Relaxed structures from a DFT study of IrF adsorbed on Ir(211) precovered with 11.0 O per nm²

They can include metastable forms and reference structures, such as a clean host or a free molecule. Learned potentials proposed many of the starting structures, and made any amorphous part.

A slab (FIr73O12), relaxed in rev-vdW-DF2 with the first 36 atoms held:
86
Lattice="10.5678 0 0 -2.1136 10.3543 0 0 0 25" pbc="T T F"
Ir 9.511 0.863 6
Ir 7.397 2.589 6
Ir 5.284 4.314 6
Ir 3.17 6.04 6
Ir 1.057 7.766 6
Ir -1.057 9.492 6
Ir 3.523 0 6.788
Ir 1.409 1.726 6.788
Ir -0.705 3.451 6.788
Ir 7.75 5.177 6.788
Ir 5.636 6.903 6.788
Ir 3.523 8.629 6.788
Ir 5.988 0.863 7.575
Ir 3.875 2.589 7.575
Ir 1.761 4.314 7.575
Ir -0.352 6.04 7.575
Ir 8.102 7.766 7.575
Ir 5.988 9.492 7.575
Ir 0 0 8.363
Ir 8.454 1.726 8.363
Ir 6.341 3.451 8.363
Ir 4.227 5.177 8.363
Ir 2.114 6.903 8.363
Ir 0 8.629 8.363
Ir 2.466 0.863 9.151
Ir 0.352 2.589 9.151
Ir 8.806 4.314 9.151
Ir 6.693 6.04 9.151
Ir 4.579 7.766 9.151
Ir 2.466 9.492 9.151
Ir 7.045 0 9.938
Ir 4.932 1.726 9.938
Ir 2.818 3.451 9.938
Ir 0.705 5.177 9.938
Ir -1.409 6.903 9.938
Ir 7.045 8.629 9.938
Ir 9.5 0.846 10.72
Ir 7.396 2.587 10.697
Ir 5.272 4.303 10.729
Ir 3.154 6.015 10.732
Ir 1.052 7.759 10.722
Ir -1.077 9.478 10.74
Ir 1.395 1.716 11.496
Ir -0.697 3.448 11.49
Ir 7.743 5.17 11.501
Ir 5.625 6.886 11.502
Ir 3.515 8.622 11.498
Ir 1.397 10.349 11.504
Ir 5.989 0.888 12.246
Ir 3.889 2.596 12.243
Ir 5.998 9.52 12.236
Ir 1.766 4.335 12.326
Ir -0.36 6.03 12.284
Ir 8.129 7.758 12.275
Ir 0.01 0.045 13.096
Ir 8.457 1.723 13.104
Ir 6.323 3.428 13.133
Ir 4.262 5.216 13.059
Ir 2.157 6.956 13.053
Ir 0.04 8.689 13.066
Ir 0.367 2.585 13.835
Ir 2.48 9.492 13.849
Ir 2.471 0.882 13.873
Ir 8.754 4.256 13.879
Ir 6.692 6.051 13.851
Ir 4.606 7.821 13.859
Ir 7.043 0.034 14.574
Ir 4.941 1.77 14.736
Ir 7.037 8.598 14.695
Ir 2.749 3.482 14.876
O 3.911 4.986 14.944
Ir 0.7 5.102 14.897
O 1.885 6.578 14.922
Ir 9.109 6.859 14.871
O -0.27 8.328 14.935
O 8.191 10.02 15.024
O 3.696 0.194 15.311
O 1.536 1.902 15.34
Ir 7.301 2.391 15.335
O -0.565 3.558 15.336
O 7.838 5.348 15.344
O 5.837 7.167 15.355
O 3.749 8.908 15.355
O 4.002 2.7 16.139
O -0.345 6.036 16.235
F 7.583 2.779 17.146

A slab (FIr73O12), relaxed in rev-vdW-DF2 with the first 36 atoms held:
86
Lattice="10.5678 0 0 -2.1136 10.3543 0 0 0 25" pbc="T T F"
Ir 9.511 0.863 6
Ir 7.397 2.589 6
Ir 5.284 4.314 6
Ir 3.17 6.04 6
Ir 1.057 7.766 6
Ir -1.057 9.492 6
Ir 3.523 0 6.788
Ir 1.409 1.726 6.788
Ir -0.705 3.451 6.788
Ir 7.75 5.177 6.788
Ir 5.636 6.903 6.788
Ir 3.523 8.629 6.788
Ir 5.988 0.863 7.575
Ir 3.875 2.589 7.575
Ir 1.761 4.314 7.575
Ir -0.352 6.04 7.575
Ir 8.102 7.766 7.575
Ir 5.988 9.492 7.575
Ir 0 0 8.363
Ir 8.454 1.726 8.363
Ir 6.341 3.451 8.363
Ir 4.227 5.177 8.363
Ir 2.114 6.903 8.363
Ir 0 8.629 8.363
Ir 2.466 0.863 9.151
Ir 0.352 2.589 9.151
Ir 8.806 4.314 9.151
Ir 6.693 6.04 9.151
Ir 4.579 7.766 9.151
Ir 2.466 9.492 9.151
Ir 7.045 0 9.938
Ir 4.932 1.726 9.938
Ir 2.818 3.451 9.938
Ir 0.705 5.177 9.938
Ir -1.409 6.903 9.938
Ir 7.045 8.629 9.938
Ir 9.497 0.843 10.733
Ir 7.394 2.586 10.722
Ir 5.27 4.298 10.736
Ir 3.163 6.011 10.719
Ir 1.058 7.763 10.701
Ir -1.067 9.483 10.737
Ir 3.519 0.007 11.505
Ir 1.383 1.721 11.486
Ir 9.854 3.444 11.503
Ir 7.741 5.166 11.507
Ir 5.632 6.882 11.495
Ir 3.535 8.623 11.482
Ir -0.34 6.056 12.249
Ir 5.997 9.5 12.224
Ir 5.961 0.873 12.274
Ir 3.895 2.579 12.27
Ir 1.745 4.34 12.282
Ir 8.138 7.761 12.268
Ir 2.185 6.958 12.988
Ir 0.036 0.042 13.102
Ir 8.475 1.754 13.092
Ir 6.364 3.477 13.052
Ir 4.254 5.207 13.091
Ir 0.01 8.635 13.067
Ir 2.509 0.887 13.827
Ir 6.705 6.069 13.842
Ir 4.622 7.763 13.846
Ir 0.35 2.586 13.854
Ir 8.789 4.28 13.869
Ir 2.375 9.526 13.919
Ir 2.755 3.4 14.689
Ir -1.388 6.929 14.716
Ir 7.036 8.613 14.683
Ir 4.874 10.301 14.65
O 5.98 3.02 14.899
Ir 0.676 5.074 14.893
O 1.848 6.681 14.931
O 8.125 1.373 15.004
Ir 4.783 1.578 15.048
O 3.947 4.805 14.999
O 8.138 10.071 15.017
O 7.918 5.419 15.311
O 3.704 8.857 15.335
O 1.603 1.915 15.352
O -0.57 3.593 15.359
O 5.866 7.175 15.373
Ir 0.702 8.207 15.537
O -0.195 6.419 16.221
O 4.399 1.058 16.654
F -0.162 9.491 16.657

A slab (FIr73O12), relaxed in rev-vdW-DF2 with the first 36 atoms held:
86
Lattice="10.5678 0 0 -2.1136 10.3543 0 0 0 25" pbc="T T F"
Ir 9.511 0.863 6
Ir 7.397 2.589 6
Ir 5.284 4.314 6
Ir 3.17 6.04 6
Ir 1.057 7.766 6
Ir -1.057 9.492 6
Ir 3.523 0 6.788
Ir 1.409 1.726 6.788
Ir -0.705 3.451 6.788
Ir 7.75 5.177 6.788
Ir 5.636 6.903 6.788
Ir 3.523 8.629 6.788
Ir 5.988 0.863 7.575
Ir 3.875 2.589 7.575
Ir 1.761 4.314 7.575
Ir -0.352 6.04 7.575
Ir 8.102 7.766 7.575
Ir 5.988 9.492 7.575
Ir 0 0 8.363
Ir 8.454 1.726 8.363
Ir 6.341 3.451 8.363
Ir 4.227 5.177 8.363
Ir 2.114 6.903 8.363
Ir 0 8.629 8.363
Ir 2.466 0.863 9.151
Ir 0.352 2.589 9.151
Ir 8.806 4.314 9.151
Ir 6.693 6.04 9.151
Ir 4.579 7.766 9.151
Ir 2.466 9.492 9.151
Ir 7.045 0 9.938
Ir 4.932 1.726 9.938
Ir 2.818 3.451 9.938
Ir 0.705 5.177 9.938
Ir -1.409 6.903 9.938
Ir 7.045 8.629 9.938
Ir 9.505 0.839 10.734
Ir 7.392 2.583 10.734
Ir 5.262 4.304 10.734
Ir 3.147 6.028 10.735
Ir 1.062 7.772 10.719
Ir -1.064 9.466 10.735
Ir 1.41 1.694 11.469
Ir -0.696 3.425 11.461
Ir 7.721 5.181 11.461
Ir 5.605 6.898 11.469
Ir 3.505 8.614 11.521
Ir 1.398 10.335 11.521
Ir 6.001 0.878 12.237
Ir 3.881 2.594 12.237
Ir 5.993 9.498 12.237
Ir 1.738 4.336 12.279
Ir -0.352 6.041 12.276
Ir 8.128 7.747 12.279
Ir 0.046 0.014 13.09
Ir 8.487 1.736 13.099
Ir 6.343 3.486 13.099
Ir 4.232 5.225 13.09
Ir 2.117 6.93 13.082
Ir 0.026 8.638 13.082
Ir 8.816 4.326 13.677
Ir 0.392 2.58 13.757
Ir 6.676 6.078 13.757
Ir 2.499 0.862 13.875
Ir 4.571 7.799 13.876
Ir 2.479 9.507 13.892
Ir 7.071 0.068 14.712
Ir 4.993 1.764 14.712
Ir 2.756 3.385 14.689
Ir 6.992 8.555 14.69
Ir 0.491 4.921 14.911
O 1.628 6.421 14.911
Ir 8.951 6.643 14.911
O -0.374 8.057 14.911
O 3.879 4.837 14.998
O 8.19 9.945 14.997
O 8.291 1.565 15.123
O 6.215 3.26 15.124
O 1.568 1.946 15.35
O 3.804 0.332 15.378
O 5.82 7.103 15.35
O 3.792 8.971 15.379
Ir 8.19 3.56 15.94
O -0.459 3.829 16.166
O 8.069 5.493 16.165
F 7.51 2.712 17.577

A slab (FIr73O12), relaxed in rev-vdW-DF2 with the first 36 atoms held:
86
Lattice="10.5678 0 0 -2.1136 10.3543 0 0 0 25" pbc="T T F"
Ir 9.511 0.863 6
Ir 7.397 2.589 6
Ir 5.284 4.314 6
Ir 3.17 6.04 6
Ir 1.057 7.766 6
Ir -1.057 9.492 6
Ir 3.523 0 6.788
Ir 1.409 1.726 6.788
Ir -0.705 3.451 6.788
Ir 7.75 5.177 6.788
Ir 5.636 6.903 6.788
Ir 3.523 8.629 6.788
Ir 5.988 0.863 7.575
Ir 3.875 2.589 7.575
Ir 1.761 4.314 7.575
Ir -0.352 6.04 7.575
Ir 8.102 7.766 7.575
Ir 5.988 9.492 7.575
Ir 0 0 8.363
Ir 8.454 1.726 8.363
Ir 6.341 3.451 8.363
Ir 4.227 5.177 8.363
Ir 2.114 6.903 8.363
Ir 0 8.629 8.363
Ir 2.466 0.863 9.151
Ir 0.352 2.589 9.151
Ir 8.806 4.314 9.151
Ir 6.693 6.04 9.151
Ir 4.579 7.766 9.151
Ir 2.466 9.492 9.151
Ir 7.045 0 9.938
Ir 4.932 1.726 9.938
Ir 2.818 3.451 9.938
Ir 0.705 5.177 9.938
Ir -1.409 6.903 9.938
Ir 7.045 8.629 9.938
Ir 9.504 0.844 10.731
Ir 7.386 2.581 10.733
Ir 5.273 4.3 10.739
Ir 3.159 6.025 10.74
Ir 1.064 7.777 10.708
Ir -1.07 9.477 10.74
Ir -0.677 3.42 11.432
Ir 7.719 5.199 11.446
Ir 1.399 1.709 11.534
Ir 5.619 6.883 11.532
Ir 3.507 8.611 11.505
Ir 1.395 10.338 11.506
Ir 5.997 0.879 12.239
Ir 3.885 2.595 12.236
Ir -0.331 6.08 12.244
Ir 5.989 9.496 12.229
Ir 1.75 4.32 12.255
Ir 8.106 7.759 12.258
Ir 0.036 0.024 13.11
Ir 8.476 1.709 13.085
Ir 4.239 5.221 13.114
Ir 2.124 6.936 13.076
Ir 0.029 8.651 13.073
Ir 6.341 3.473 13.159
Ir 8.85 4.339 13.575
Ir 2.508 0.832 13.868
Ir 0.31 2.604 13.884
Ir 6.706 6.023 13.882
Ir 4.533 7.816 13.864
Ir 2.471 9.509 13.877
Ir 7.022 0.027 14.705
Ir 4.93 1.716 14.724
Ir 2.768 3.407 14.675
Ir 6.995 8.595 14.679
Ir 0.529 5.047 14.769
Ir 9.033 6.713 14.802
O -0.345 8.145 14.946
O 3.876 4.858 15.018
O 1.704 6.483 14.958
O 8.195 9.971 15.018
O 8.248 1.471 15.182
O 1.617 1.949 15.324
O 6.013 3.245 15.292
O 5.796 7.174 15.324
O 3.758 0.275 15.397
O 3.748 8.939 15.392
Ir 7.946 3.402 15.658
O -0.454 3.571 15.677
O 7.739 5.487 15.713
F 8.191 3.277 17.565

A slab (FIr73O12), relaxed in rev-vdW-DF2 with the first 36 atoms held:
86
Lattice="10.5678 0 0 -2.1136 10.3543 0 0 0 25" pbc="T T F"
Ir 9.511 0.863 6
Ir 7.397 2.589 6
Ir 5.284 4.314 6
Ir 3.17 6.04 6
Ir 1.057 7.766 6
Ir -1.057 9.492 6
Ir 3.523 0 6.788
Ir 1.409 1.726 6.788
Ir -0.705 3.451 6.788
Ir 7.75 5.177 6.788
Ir 5.636 6.903 6.788
Ir 3.523 8.629 6.788
Ir 5.988 0.863 7.575
Ir 3.875 2.589 7.575
Ir 1.761 4.314 7.575
Ir -0.352 6.04 7.575
Ir 8.102 7.766 7.575
Ir 5.988 9.492 7.575
Ir 0 0 8.363
Ir 8.454 1.726 8.363
Ir 6.341 3.451 8.363
Ir 4.227 5.177 8.363
Ir 2.114 6.903 8.363
Ir 0 8.629 8.363
Ir 2.466 0.863 9.151
Ir 0.352 2.589 9.151
Ir 8.806 4.314 9.151
Ir 6.693 6.04 9.151
Ir 4.579 7.766 9.151
Ir 2.466 9.492 9.151
Ir 7.045 0 9.938
Ir 4.932 1.726 9.938
Ir 2.818 3.451 9.938
Ir 0.705 5.177 9.938
Ir -1.409 6.903 9.938
Ir 7.045 8.629 9.938
Ir 9.498 0.83 10.733
Ir 7.398 2.567 10.704
Ir 5.26 4.306 10.714
Ir 3.154 6.009 10.744
Ir 1.064 7.773 10.706
Ir -1.06 9.476 10.735
Ir -0.688 3.42 11.449
Ir 1.393 1.717 11.499
Ir 7.718 5.177 11.459
Ir 3.52 8.592 11.477
Ir 1.397 10.339 11.502
Ir 5.631 6.877 11.55
Ir 6.003 0.879 12.237
Ir 3.911 2.576 12.26
Ir 1.749 4.31 12.27
Ir -0.353 6.08 12.279
Ir 8.101 7.753 12.28
Ir 6.004 9.47 12.274
Ir 0.048 0.03 13.077
Ir 8.494 1.703 13.079
Ir 6.381 3.433 13.121
Ir 4.257 5.208 13.1
Ir 2.126 6.934 13.062
Ir 0.034 8.648 13.056
Ir 8.811 4.358 13.612
Ir 2.572 0.865 13.835
Ir 4.491 7.811 13.839
Ir 2.475 9.591 13.824
Ir 0.336 2.582 13.882
Ir 6.691 5.912 13.949
Ir 5.01 1.775 14.62
Ir 2.766 3.364 14.68
Ir 4.883 10.309 14.67
Ir 0.479 5.05 14.792
Ir 6.957 8.568 14.835
O 1.683 6.471 14.922
O -0.37 8.081 14.854
O 8.21 9.99 14.934
O 3.862 4.824 15.004
Ir 8.98 6.653 15.079
O 8.24 1.376 15.155
O 1.652 1.878 15.348
O 5.665 7.067 15.267
O 3.637 8.939 15.388
Ir 7.748 3.268 15.626
O -0.587 3.521 15.553
O 7.459 5.258 15.754
O 5.928 2.704 15.977
O 7.975 7.734 16.283
F 8.171 3.085 17.498

A slab (Ir72O12), relaxed in rev-vdW-DF2 with the first 36 atoms held:
84
Lattice="10.5678 0 0 -2.1136 10.3543 0 0 0 25" pbc="T T F"
Ir 9.511 0.863 6
Ir 7.397 2.589 6
Ir 5.284 4.314 6
Ir 3.17 6.04 6
Ir 1.057 7.766 6
Ir -1.057 9.492 6
Ir 3.523 0 6.788
Ir 1.409 1.726 6.788
Ir -0.705 3.451 6.788
Ir 7.75 5.177 6.788
Ir 5.636 6.903 6.788
Ir 3.523 8.629 6.788
Ir 5.988 0.863 7.575
Ir 3.875 2.589 7.575
Ir 1.761 4.314 7.575
Ir -0.352 6.04 7.575
Ir 8.102 7.766 7.575
Ir 5.988 9.492 7.575
Ir 0 0 8.363
Ir 8.454 1.726 8.363
Ir 6.341 3.451 8.363
Ir 4.227 5.177 8.363
Ir 2.114 6.903 8.363
Ir 0 8.629 8.363
Ir 2.466 0.863 9.151
Ir 0.352 2.589 9.151
Ir 8.806 4.314 9.151
Ir 6.693 6.04 9.151
Ir 4.579 7.766 9.151
Ir 2.466 9.492 9.151
Ir 7.045 0 9.938
Ir 4.932 1.726 9.938
Ir 2.818 3.451 9.938
Ir 0.705 5.177 9.938
Ir -1.409 6.903 9.938
Ir 7.045 8.629 9.938
Ir 9.5 0.852 10.725
Ir 7.398 2.588 10.694
Ir 5.269 4.309 10.733
Ir 3.153 6.018 10.734
Ir 1.046 7.755 10.725
Ir -1.08 9.478 10.742
Ir 1.385 1.722 11.506
Ir -0.702 3.451 11.487
Ir 7.747 5.163 11.499
Ir 5.624 6.881 11.508
Ir 3.515 8.62 11.496
Ir 1.393 10.344 11.496
Ir 5.999 0.895 12.237
Ir 3.883 2.595 12.237
Ir 6.007 9.518 12.235
Ir 1.758 4.326 12.326
Ir -0.354 6.042 12.283
Ir 8.119 7.746 12.276
Ir 2.142 6.966 13.048
Ir 0.03 0.051 13.121
Ir 8.434 1.708 13.095
Ir 6.321 3.421 13.086
Ir 4.246 5.241 13.087
Ir 0.042 8.678 13.06
Ir 0.318 2.59 13.844
Ir 2.492 0.864 13.879
Ir 8.711 4.197 13.896
Ir 6.7 6.016 13.852
Ir 4.588 7.835 13.863
Ir 2.474 9.534 13.867
Ir 7.035 0.067 14.498
Ir 5.032 1.79 14.625
Ir 7.046 8.603 14.686
Ir 2.769 3.511 14.851
Ir 0.653 5.064 14.898
O 1.825 6.559 14.901
Ir 9.072 6.804 14.883
O -0.292 8.267 14.911
O 3.865 5.062 14.965
O 8.227 9.991 15.035
O 3.647 0.142 15.334
O 1.576 1.943 15.319
O 5.842 7.173 15.335
O -0.626 3.521 15.351
O 7.804 5.266 15.351
O 3.734 8.925 15.355
O 4.228 2.759 16.001
O -0.376 6.002 16.246
